Relaxed surfaces of BaTh2W6Si6C3 (P4/mmm)

Miller indices refer to the conventional cell with roughly a = 4.2 Å, c = 16.6 Å. A slab's termination, or an adsorbate's site, needn't be the most stable one. Unless it was free, the lattice is the bulk crystal's, which may come from another functional.

A (001) slab with Ba beyond the crystal's formula (Ba2C3Si6Th2W6), relaxed in r2SCAN:
19
Lattice="4.231 0 0 0 4.231 0 0 0 32.4251" pbc="T T F"
Ba 0 0 7.925
Si 2.115 2.115 9.266
C 0 0 10.84
W 2.115 0 10.848
W 0 2.115 10.848
Si 2.115 2.115 12.312
Th 0 0 13.544
Si 2.115 2.115 14.702
C 0 0 16.213
W 2.115 0 16.213
W 0 2.115 16.213
Si 2.115 2.115 17.723
Th 0 0 18.881
Si 2.115 2.115 20.113
C 0 0 21.585
W 2.115 0 21.577
W 0 2.115 21.577
Si 2.115 2.115 23.159
Ba 0 0 24.5
